Relaxed structures: amorphous N50Si50 at 2.738 g/cm³

A learned potential made each cell by melting and quenching, and DFT then relaxed it at 0 K.

A cell of the glass, at a fixed density (N50Si50), relaxed in r2SCAN+rVV10:
100
Lattice="10.8475 0 0 0 10.8475 0 0 0 10.8475" pbc="T T T"
N 8.557 5.247 0.013
Si 3.787 8.22 0.041
N 8.727 10.106 0.129
Si 7.221 1.981 0.369
Si 0.838 2.337 0.751
N 10.495 3.627 1.056
Si 0.991 7.354 1.109
N 5.044 7.834 1.125
N 0.251 8.94 1.064
Si 6.698 7.64 1.22
N 4.429 4.018 1.282
N 2.675 7.599 1.311
N 7.149 3.385 1.493
N 6.887 0.645 1.58
Si 7.92 4.95 1.639
N 3.832 0.116 1.771
Si 8.127 10.217 1.815
N 1.747 2.128 2.227
N 6.824 6.149 2.16
Si 5.655 3.452 2.28
N 7.15 8.893 2.349
N 0.473 6.299 2.386
Si 4.042 7.237 2.357
Si 10.573 4.691 2.482
Si 3.653 4.932 2.545
Si 2.265 0.502 2.626
Si 5.359 0.554 2.597
Si 0.328 9.817 2.565
N 8.973 4.925 3.036
N 9.454 10.057 3.068
N 5.123 2.136 3.19
Si 2.085 3.389 3.393
N 5.182 4.541 3.696
N 0.57 4.016 3.842
Si 6.087 6.092 3.788
N 5.142 7.562 3.81
N 0.908 8.745 3.814
Si 0.376 7.138 3.913
Si 6.282 8.968 3.885
N 5.585 10.54 4.097
N 9.549 7.323 4.327
Si 4.721 3.002 4.628
Si 8.806 5.787 4.595
Si 9.131 9.006 4.617
N 2.982 3.042 4.88
Si 2.12 0.616 5.002
N 7.181 5.955 5.124
N 1.19 6.369 5.227
N 7.497 8.964 5.166
Si 0.525 4.753 5.446
Si 0.939 9.556 5.36
Si 5.237 0.425 5.737
N 5.536 2.2 5.893
N 9.684 4.906 5.878
N 3.533 0.191 5.951
N 10.14 9.579 5.985
Si 2.194 3.471 6.485
N 1.91 8.803 6.549
Si 1.847 7.103 6.67
Si 6.681 6.101 6.845
Si 6.997 9.153 6.834
N 3.517 6.708 6.889
N 5.585 4.721 6.988
N 6.087 10.569 7.032
Si 0.935 1.424 7.086
N 6.061 7.684 7.216
Si 2.881 10.079 7.24
Si 6.238 3.057 7.286
Si 3.875 5.033 7.325
N 7.976 3.054 7.366
Si 8.968 4.523 7.432
Si 9.816 10.03 7.683
N 10.09 1.004 7.776
Si 4.474 7.803 7.921
N 7.986 5.849 7.984
N 0.859 6.562 8.019
N 1.851 0.325 8.083
N 8.253 9.365 8.068
N 4.092 9.453 8.215
Si 9.092 2.268 8.494
N 9.94 3.844 8.737
Si 5.42 10.557 8.931
Si 10.625 7.446 9.142
N 10.678 9.232 9.081
Si 5.618 2.062 9.405
Si 1.515 5.598 9.385
Si 3.749 5.565 9.548
N 4.237 7.219 9.523
Si 8.43 6.539 9.614
Si 7.582 9.413 9.74
Si 1.959 0.79 9.751
Si 1.99 3.156 9.777
N 8.648 2.296 10.232
N 7.435 7.743 10.445
Si 4.132 3.569 10.489
Si 9.484 3.838 10.455
N 0.636 6.654 10.457
Si 10.472 9.997 10.671
N 0.475 0.718 10.815
Si 3.77 10.509 10.839

A cell of the glass, at a fixed density (N50Si50), relaxed in r2SCAN+rVV10:
100
Lattice="10.8475 0 0 0 10.8475 0 0 0 10.8475" pbc="T T T"
N 8.468 3.962 0.299
Si 5.507 4.225 0.263
Si 10.152 4.234 0.433
N 4.593 10.446 0.369
Si 2.596 3.483 0.534
N 6.46 8.363 0.544
N 2.85 1.704 0.636
N 6.359 5.71 0.603
Si 10.163 1.202 0.65
N 3.95 4.482 0.73
Si 10.263 7.225 0.652
Si 7.864 9.421 0.672
N 0.83 8.237 0.859
N 0.462 10.732 0.856
N 10.812 2.804 1.206
N 10.211 5.674 1.484
N 6.12 3.179 1.55
N 9.221 8.601 1.617
Si 5.962 7.023 1.675
N 7.129 10.67 1.678
Si 7.82 3.289 1.782
Si 0.112 9.426 1.909
N 2.028 4.252 2.011
Si 5.318 10.552 1.974
Si 8.327 0.997 2.278
Si 3.018 1.309 2.265
Si 3.615 5.054 2.337
N 4.342 6.672 2.403
N 4.61 1.214 2.728
Si 0.86 3.23 2.654
N 4.619 9.414 2.92
Si 5.32 2.766 3.035
N 8.163 4.386 3.117
Si 9.671 5.327 3.142
N 6.974 7.335 3.127
Si 8.495 8.131 3.141
N 1.687 1.731 3.217
N 0.637 9.779 3.469
N 4.25 4.023 3.643
Si 4.14 8.013 3.62
N 10.743 4.058 3.79
N 9.562 6.913 3.847
Si 0.923 0.52 4.203
N 6.342 2.532 4.438
N 8.842 9.358 4.371
Si 8.832 0.305 4.644
Si 7.433 3.95 4.644
N 2.686 7.89 4.592
N 10.371 1.315 4.8
Si 1.42 8.96 4.841
Si 6.579 6.858 4.862
N 5.032 7.532 5.054
Si 10.368 3.077 5.173
N 6.28 5.167 5.154
Si 4.597 4.545 5.347
Si 9.443 7.943 5.272
N 1.968 10.58 5.331
N 8.793 3.675 5.696
Si 5.374 1.854 5.789
N 3.206 5.472 5.942
N 0.161 8.251 5.887
N 7.954 7.341 5.996
Si 3.609 7.229 6.075
Si 3.243 0.476 6.211
N 0.937 3.319 6.198
N 4.742 3.281 6.591
Si 1.85 4.751 6.753
N 6.322 1.064 6.98
Si 8.13 0.968 7.162
Si 1.781 2.165 7.236
N 4.029 10.235 7.321
N 0.651 5.847 7.383
Si 0.773 7.638 7.407
N 2.459 7.999 7.358
Si 8.426 3.663 7.464
Si 7.484 7.764 7.646
Si 5.277 7.021 8.046
Si 5.269 0.326 8.117
N 2.558 3.669 8.101
Si 4.304 3.119 8.313
Si 10.159 5.166 8.363
Si 3.278 9.076 8.406
Si 6.557 4.926 8.483
Si 7.781 9.889 8.516
N 0.863 1.88 8.706
Si 10.173 1.027 8.936
Si 10.253 9.341 8.941
N 4.211 1.48 8.962
N 6.203 10.24 9.171
N 4.473 8.13 9.276
N 5.416 3.867 9.387
Si 9.126 6.948 9.413
Si 1.396 3.359 9.469
N 2.48 10.09 9.647
N 0.097 4.421 9.757
N 8.687 9.669 10.008
Si 3.506 0.578 10.315
Si 5.386 9.179 10.296
Si 7.717 5.424 10.408
Si 1.051 9.575 10.481

A cell of the glass, at a fixed density (N50Si50), relaxed in r2SCAN+rVV10:
100
Lattice="10.8475 0 0 0 10.8475 0 0 0 10.8475" pbc="T T T"
N 0.691 0.75 0.043
Si 2.035 8.387 0.044
N 5.096 1.897 0.16
Si 1.746 2.183 0.3
N 0.5 3.36 0.294
N 0.252 8.732 0.354
N 6.999 10.559 0.492
Si 8.124 4.061 0.591
N 5.239 5.627 0.77
N 0.527 5.873 1.048
N 6.907 7.858 1.016
N 2.506 9.732 1.07
Si 0.877 10.28 1.107
Si 5.242 7.37 1.16
Si 8.52 10.292 1.38
Si 0.081 4.324 1.61
Si 2.199 6.508 1.625
N 2.723 2.369 1.736
Si 10.689 7.277 1.684
Si 4.455 1.834 1.805
N 9.211 4.317 1.876
Si 6.149 4.573 1.886
Si 7.94 8.253 2.31
N 4.622 0.327 2.417
Si 3.692 9.814 2.358
N 9.183 7.051 2.52
N 4.677 8.298 2.532
N 5.316 3.215 2.697
N 1.149 7.566 2.714
N 0.252 10.264 2.71
N 0.635 3.687 3.14
Si 8.722 5.416 3.119
Si 9.638 0.163 3.268
Si 2.159 2.887 3.332
N 6.957 5.394 3.307
Si 1.115 8.984 3.615
N 7.163 8.477 3.838
N 2.688 9.563 3.779
Si 5.457 8.382 4.105
N 3.199 4.01 4.303
Si 4.843 3.313 4.414
Si 10.435 4.07 4.522
N 4.571 1.715 5.032
Si 6.372 5.705 4.978
N 5.071 6.91 5.033
Si 8.343 8.886 5.102
Si 9.94 1.456 5.242
N 4.936 9.705 5.173
Si 2.83 1.69 5.306
Si 3.198 9.639 5.373
Si 10.68 8.412 5.497
Si 5.598 0.4 5.627
N 5.797 4.173 5.659
N 0.608 4.934 5.666
Si 2.34 4.426 5.79
N 2.427 0.185 6.021
Si 7.985 0.159 6.004
Si 7.862 6.935 6.349
N 2.752 8.254 6.302
Si 3.988 7.025 6.404
Si 0.801 0.189 6.643
N 2.416 2.848 6.584
Si 10.749 6.257 6.663
N 3.144 5.529 6.816
N 0.369 9.374 6.939
N 9.093 6.075 7.313
Si 5.979 3.51 7.359
Si 1.609 8.357 7.649
Si 5.51 1.268 7.804
N 4.847 7.729 7.752
N 0.997 6.76 7.938
N 7.611 3.717 7.963
N 0.956 1.044 8.116
Si 6.515 7.586 8.096
Si 1.802 2.567 8.165
Si 2.22 5.575 8.36
Si 7.976 10.431 8.364
N 1.099 4.176 8.568
Si 8.157 5.257 8.598
N 7.056 1.067 8.897
N 5.063 3.891 8.928
N 7.014 9.074 8.928
N 9.851 2.348 9.061
Si 8.168 2.527 9.077
N 6.665 6.11 9.06
Si 3.926 7.815 9.206
N 2.436 8.694 9.156
N 9.509 10.399 9.229
Si 10.642 0.842 9.379
N 3.527 6.116 9.444
Si 4.376 2.393 9.522
N 2.694 2.359 9.683
Si 10.592 3.83 9.664
Si 5.132 5.393 9.807
N 9.093 4.742 9.975
Si 9.528 8.984 10.363
N 4.903 8.291 10.531
Si 6.525 9.011 10.622
Si 6.653 1.252 10.715
N 7.807 2.503 10.788

A cell of the glass, at a fixed density (N50Si50), relaxed in r2SCAN+rVV10:
100
Lattice="10.8475 0 0 0 10.8475 0 0 0 10.8475" pbc="T T T"
Si 8.168 0.408 0.029
Si 4.118 3.489 0.063
Si 2.161 6.045 0.11
N 0.503 8.84 0.071
N 5.817 3.864 0.217
N 6.26 6.68 0.188
N 8.611 8.233 0.153
N 3.038 10.099 0.179
Si 7 5.145 0.286
N 8.163 2.159 0.353
N 3.398 7.247 0.381
N 3.912 1.863 0.774
N 2.913 4.568 0.836
Si 0.839 2.771 1.087
Si 4.891 6.924 1.208
Si 3.439 8.814 1.204
N 0.905 6.397 1.34
Si 0.771 8.136 1.628
N 8.477 10.526 1.597
Si 8.722 3.266 1.749
N 10.434 3.756 1.723
N 8 4.922 1.701
N 5.05 8.589 1.806
Si 8.742 8.799 1.792
N 1.559 1.792 2.315
Si 3.312 1.712 2.426
N 2.198 8.82 2.388
Si 0.238 5.229 2.493
N 4.586 5.831 2.549
Si 3.206 4.687 2.57
N 10.285 8.571 2.57
N 7.639 7.832 2.715
Si 9.088 0.587 2.925
Si 8.181 6.108 3.015
N 8.418 2.223 3.155
N 3.834 3.191 3.181
Si 6.15 8.709 3.178
N 1.626 4.72 3.429
N 3.691 0.32 3.51
Si 0.395 1.245 3.531
N 9.868 5.841 3.631
Si 2.469 9.856 3.776
N 6.444 10.275 3.928
Si 5.403 6.058 4.062
Si 10.544 9.287 4.138
N 0.945 10.538 4.149
N 7.073 5.646 4.206
N 9.117 10.216 4.255
N 5.372 7.786 4.417
Si 5.127 0.421 4.587
N 10.746 2.599 4.705
Si 8.945 2.475 4.851
Si 4.095 3.321 4.886
Si 1.179 3.903 4.995
N 5.349 2.099 5.139
N 2.873 8.833 5.138
N 4.509 5.046 5.171
N 0.195 8.014 5.245
Si 7.725 10.243 5.246
Si 10.42 6.369 5.278
Si 4.493 8.673 5.632
N 7.95 1.123 5.711
N 2.538 3.048 5.683
N 8.005 3.627 5.773
Si 7.676 5.343 5.809
N 0.807 5.297 6.044
Si 6.809 2.357 6.149
N 5.058 10.295 6.055
N 8.992 6.42 6.244
Si 1.647 8.23 6.246
N 7.666 8.849 6.406
Si 4.739 5.871 6.711
N 6.44 5.916 6.842
N 4.71 7.681 6.998
Si 6.434 7.676 7.182
Si 2.204 2.6 7.405
Si 8.777 7.77 7.415
Si 1.941 6.037 7.494
Si 5.074 0.068 7.732
N 3.552 5.31 7.775
Si 1.319 9.806 7.893
Si 5.786 2.346 8.19
Si 2.924 0.598 8.268
Si 3.792 3.703 8.56
N 7.422 7.633 8.57
N 10.078 7.934 8.552
Si 0.244 2.785 8.91
Si 10.79 0.479 9.021
Si 9.407 4.572 8.953
N 1.44 6.072 9.252
Si 10.563 6.4 9.379
N 7.888 4.465 9.782
N 9.381 10.584 9.761
Si 6.117 10.305 9.899
Si 9.855 8.913 10.013
Si 7.025 2.972 10.104
Si 1.555 9.991 10.117
Si 7.056 8.026 10.196
N 1.099 2.657 10.367
Si 4.011 0.554 10.454

A cell of the glass, at a fixed density (N50Si50), relaxed in r2SCAN+rVV10:
100
Lattice="10.8475 0 0 0 10.8475 0 0 0 10.8475" pbc="T T T"
N 8.637 5.597 0.039
Si 7.594 1.106 0.1
Si 7.872 4.066 0.358
N 6.179 4.274 0.428
Si 10.207 10.106 0.49
N 3.838 0.035 0.623
Si 2.396 0.998 0.638
Si 0.379 7.312 0.635
N 0.976 10.723 0.738
Si 3.146 3.872 0.826
N 2.055 7.664 0.785
N 8.897 0.32 1.032
N 6.168 1.509 1.046
N 10.245 8.58 1.427
Si 5.459 3.104 1.454
N 0.101 5.884 1.547
Si 9.243 5.63 1.703
Si 5.307 7.813 1.747
N 5.899 9.545 1.718
Si 5.19 0.223 1.755
N 8.539 4.078 1.959
N 2.07 3.942 2.232
Si 2.849 7.86 2.325
N 2.252 1.231 2.356
Si 1.292 10.64 2.519
Si 8.976 0.292 2.75
Si 1.141 5.343 2.792
N 6.105 3.258 3.075
N 8.864 6.688 3.06
Si 9.543 8.307 3.061
Si 6.708 8.895 3.097
N 2.206 9.279 3.226
N 8.304 9.556 3.239
N 10.654 0.184 3.332
Si 2.27 2.58 3.348
Si 7.83 3.333 3.327
N 2.407 6.45 3.293
N 5.218 0.627 3.471
N 8.772 1.842 3.545
N 10.84 5.094 4.149
Si 5.363 2.219 4.215
Si 10.386 1.568 4.384
N 3.654 2.594 4.37
N 0.922 2.593 4.482
Si 9.161 5.688 4.526
N 5.676 8.977 4.492
N 7.814 4.523 4.612
Si 3.259 6.152 4.786
N 5.095 6.108 4.872
Si 5.055 10.525 4.892
Si 2.495 9.202 4.995
Si 0.774 4.133 5.379
Si 6.253 4.947 5.4
N 3.379 7.767 5.449
Si 10.46 8.42 5.367
N 2.491 4.745 5.526
Si 5.125 7.724 5.522
N 3.491 10.499 5.626
Si 3.497 3.345 5.897
N 1.03 9.282 5.852
N 5.191 3.66 6.03
Si 7.019 1.608 6.063
N 6.035 0.169 6.228
Si 9.271 1.068 6.344
Si 9.839 6.548 6.604
Si 8.902 9.601 6.629
N 6.068 8.013 6.998
N 6.68 5.26 7.065
Si 2.975 0.437 7.165
N 3.047 2.265 7.205
Si 6.664 9.722 7.196
N 7.221 2.591 7.586
Si 5.966 3.745 7.578
Si 0.195 4.715 7.595
Si 1.369 9.618 7.606
Si 6.769 6.682 7.918
N 9.697 1.464 8.051
N 8.611 6.958 8.2
Si 10.29 10.68 8.31
Si 1.288 7.162 8.518
Si 8.688 2.771 8.621
N 9.556 4.3 8.588
N 3.756 0.528 8.777
Si 3.584 2.309 8.925
N 4.824 3.629 8.875
Si 8.716 8.64 8.941
Si 9.466 5.846 9.426
N 5.959 6.271 9.391
Si 6.623 10.329 9.485
N 9.775 9.766 9.711
N 10.788 6.942 9.822
N 7.224 8.652 9.827
N 4.261 8.398 9.939
Si 4.354 10.19 9.951
Si 5.133 4.905 10.057
Si 2.968 7.147 10.237
N 8.187 2.625 10.276
Si 5.844 7.705 10.354
N 2.721 2.502 10.52
N 3.617 5.387 10.777

A cell of the glass, at a fixed density (N50Si50), relaxed in r2SCAN+rVV10:
100
Lattice="10.8475 0 0 0 10.8475 0 0 0 10.8475" pbc="T T T"
Si 2.079 0.101 0.28
N 2.169 9.254 0.321
Si 7.09 9.876 0.387
N 7.249 0.842 0.66
N 2.707 4.331 0.777
Si 0.435 6.303 0.847
N 3.629 0.515 0.912
N 10.733 3.325 0.994
Si 4.193 3.458 1.037
N 7.926 5.968 1.047
Si 7.253 4.294 1.08
N 5.476 4.635 1.234
N 3.68 6.874 1.197
Si 10.546 1.614 1.326
N 1.287 0.897 1.619
Si 1.164 4.259 1.717
Si 2.671 8.302 1.716
Si 0.139 8.399 1.85
N 7.42 8.954 1.83
Si 7.715 1.515 2.23
Si 4.796 5.935 2.206
Si 7.558 7.186 2.264
Si 2.977 1.098 2.378
N 3.736 2.627 2.48
N 7.563 3.252 2.47
N 9.389 1.064 2.566
N 6.017 6.889 2.919
N 6.853 0.598 3.452
N 1.441 3.803 3.49
Si 7.365 9.714 3.455
N 3.996 5.196 3.612
N 8.662 7.126 3.678
Si 3.206 3.645 3.777
Si 9.549 8.677 3.771
Si 3.56 9.262 3.767
N 3.367 0.226 3.894
Si 7.981 3.748 4.15
Si 5.701 8.057 4.274
Si 9.604 1.218 4.356
N 9.566 2.956 4.452
Si 0.188 3.804 4.807
Si 8.782 5.864 4.895
N 0.18 0.418 4.965
Si 4.119 6.244 4.998
Si 6.756 1.303 5.074
N 6.635 3.073 5.137
N 3.806 2.784 5.181
N 10.488 5.399 5.261
Si 3.727 1.063 5.439
Si 2.294 8.043 5.417
Si 0.313 9.471 5.362
N 8.342 0.83 5.627
N 5.445 0.78 6.133
Si 5.146 3.555 6.068
N 0.841 2.963 6.208
Si 0.782 1.242 6.341
N 4.49 5.162 6.331
Si 0.694 6.348 6.323
N 7.926 6.308 6.394
Si 6.54 7.452 6.521
N 2.458 0.682 6.674
N 10.362 7.199 7.237
Si 8.776 0.449 7.297
N 1.717 5.302 7.329
Si 3.78 8 7.299
Si 10.431 8.909 7.548
N 8.819 9.591 7.506
N 10.463 0.907 7.655
N 5.371 3.021 7.74
Si 3.414 5.78 7.661
Si 5.847 1.359 7.797
Si 1.301 3.685 7.754
Si 8.876 6.545 7.924
Si 2.829 1.139 8.315
N 2.756 2.871 8.328
Si 7.672 8.638 8.442
N 7.534 1.158 8.465
N 4.476 0.563 8.773
N 3.225 8.741 8.84
N 0.109 3.235 9.015
Si 4.235 3.477 9.013
Si 4.869 9.498 8.961
Si 0.097 1.474 9.229
N 9.164 5.409 9.236
N 0.178 8.921 9.233
N 3.89 5.179 9.27
N 1.672 0.735 9.559
Si 1.774 8.372 9.759
N 8.161 9.257 10.069
Si 8.128 1.649 10.198
Si 9.85 3.987 10.172
N 1.609 6.698 10.33
N 9.831 1.156 10.511
N 4.728 2.575 10.473
Si 9.774 8.649 10.49
N 5.545 10.042 10.51
Si 4.828 0.8 10.607
N 8.15 3.349 10.632
Si 3.031 5.803 10.734
Si 9.196 6.363 10.696
